Relaxed structures from a DFT study of the aqueous equilibrium [As(OH)3] + C4H6O6 ⇌ [As(C4H4O6)(OH)] + 2 H2O; ligand, in any protonation state: L-tartrate

They can include metastable forms and fragments. Learned potentials proposed many of the starting structures.

A dissolved species (1 As, 4 C, 5 H and 7 O atoms, singlet), relaxed in B3LYP-D4 in a continuum of water:
17
pbc="F F F"
As 1.89 -1.921 -0.533
O -2.689 0.428 -1.229
C -1.576 0.886 -1.068
O -1.01 1.681 -1.963
C -0.732 0.59 0.177
O 0.511 1.267 0.091
C -0.526 -0.929 0.307
O 0.145 -1.455 -0.82
C 0.278 -1.242 1.576
O 1.468 -1.755 1.325
O -0.135 -1.03 2.701
H -1.31 0.936 1.048
H -1.512 -1.408 0.405
O 2.672 -0.333 -0.721
H -0.119 1.935 -1.637
H 0.57 1.952 0.775
H 2.075 0.398 -0.434

A dissolved species (1 As, 4 C, 5 H and 7 O atoms, singlet), relaxed in B3LYP-D4 in a continuum of water:
17
pbc="F F F"
As 2.247 -1.476 -0.779
O -0.732 2.159 -1.423
C -1.231 1.203 -0.87
O -2.372 0.633 -1.247
C -0.628 0.522 0.36
O 0.556 1.163 0.775
C -0.313 -0.952 0.052
O 0.491 -1.086 -1.104
C 0.409 -1.584 1.252
O 1.664 -1.905 0.992
O -0.117 -1.764 2.333
H -1.393 0.54 1.155
H -1.259 -1.492 -0.098
O 2.864 0.156 -0.42
H -2.732 1.091 -2.031
H 0.371 2.077 1.042
H 2.174 0.717 0.012

A dissolved species with 12 outer waters (1 As, 4 C, 29 H and 19 O atoms, singlet), relaxed in B3LYP-D4 in a continuum of water:
53
pbc="F F F"
As 2.932 -3.808 -0.242
O -0.152 -0.117 -1.147
C -0.473 -0.836 -0.206
O -1.678 -1.292 0.005
C 0.512 -1.281 0.877
O 1.779 -0.704 0.734
C 0.634 -2.817 0.872
O 1.181 -3.298 -0.34
C 1.523 -3.26 2.038
O 2.669 -3.782 1.658
O 1.201 -3.13 3.209
H 0.05 -1 1.839
H -0.363 -3.256 1.022
O 3.715 -2.207 -0.35
H -2.399 -0.92 -0.631
H 1.748 0.283 0.922
H 3.121 -1.498 0.028
O -2.428 0.156 3.007
H -2.063 -0.744 3.207
H -2.722 0.502 3.864
O -1.495 -2.34 3.648
H -0.547 -2.571 3.541
H -1.705 -2.555 4.569
O -0.045 3.396 -3.367
H 0.634 2.94 -2.808
H 0.233 3.238 -4.282
O -0.905 2.235 1.882
H -1.519 2.505 1.157
H -1.341 1.454 2.288
O 4.358 -1.323 -2.907
H 4.156 -1.68 -2.011
H 5.279 -1.574 -3.073
O 1.617 2.023 -1.673
H 2.491 1.77 -2.066
H 1.125 1.186 -1.555
O -1.937 1.63 -2.393
H -1.372 2.296 -2.853
H -1.296 0.987 -2.021
O 1.677 1.893 1.126
H 1.713 2.132 0.173
H 0.731 2.04 1.392
O 4.047 1.397 -2.755
H 4.108 1.733 -3.662
H 4.179 0.419 -2.836
O -3.658 -0.347 -1.308
H -3.334 0.397 -1.853
H -4.044 0.075 -0.502
O -2.788 2.862 -0.047
H -2.5 2.453 -0.897
H -3.435 2.224 0.323
O -4.32 0.787 1.095
H -5.196 0.844 1.506
H -3.702 0.479 1.803

A dissolved species with 12 outer waters (1 As, 4 C, 31 H and 20 O atoms, singlet), relaxed in B3LYP-D4 in a continuum of water:
56
pbc="F F F"
As 1.418 -0.877 1.515
O 2.986 1.295 -2.666
C 1.843 0.925 -2.421
O 0.85 1.777 -2.391
C 1.568 -0.56 -2.146
O 0.22 -0.851 -1.9
C 2.51 -1.039 -1.014
O 2.433 -0.207 0.126
C 2.104 -2.46 -0.604
O 1.521 -2.515 0.587
O 2.272 -3.443 -1.298
H 1.857 -1.098 -3.063
H 3.544 -1.058 -1.385
O -0.192 -0.465 0.81
O -0.156 -2.55 3.087
H -0.132 1.458 -2.266
H -0.052 -0.551 -1.002
H -0.511 0.378 1.252
H -1.028 -2.121 3.077
H 0.136 -2.497 4.01
O -0.368 -5.03 1.886
H -0.249 -4.187 2.385
H -0.487 -5.711 2.565
O -0.854 1.839 1.968
H -1.094 1.796 2.906
H -0.047 2.418 1.912
O -2.494 -1.192 -2.534
H -1.54 -1.343 -2.672
H -2.611 -1.428 -1.582
O 1.314 3.398 1.632
H 2.182 2.945 1.437
H 1.502 4.049 2.324
O 3.604 2.206 0.859
H 3.276 1.345 0.522
H 3.763 2.748 0.05
O -2.682 -4.452 0.542
H -3.423 -4.724 1.104
H -1.869 -4.719 1.042
O -1.653 1.472 -2.226
H -2.026 0.568 -2.35
H -2.048 1.799 -1.374
O -4.499 0.153 0.575
H -4.816 0.131 1.49
H -3.853 -0.594 0.506
O -2.594 -1.749 0.172
H -2.62 -2.723 0.349
H -1.713 -1.429 0.461
O -2.822 2.308 0.076
H -2.141 2.218 0.78
H -3.463 1.582 0.267
O 3.757 3.738 -1.483
H 2.869 4.131 -1.329
H 3.558 2.959 -2.043
O 1.035 4.347 -0.993
H 1.054 4.072 -0.049
H 0.861 3.522 -1.482
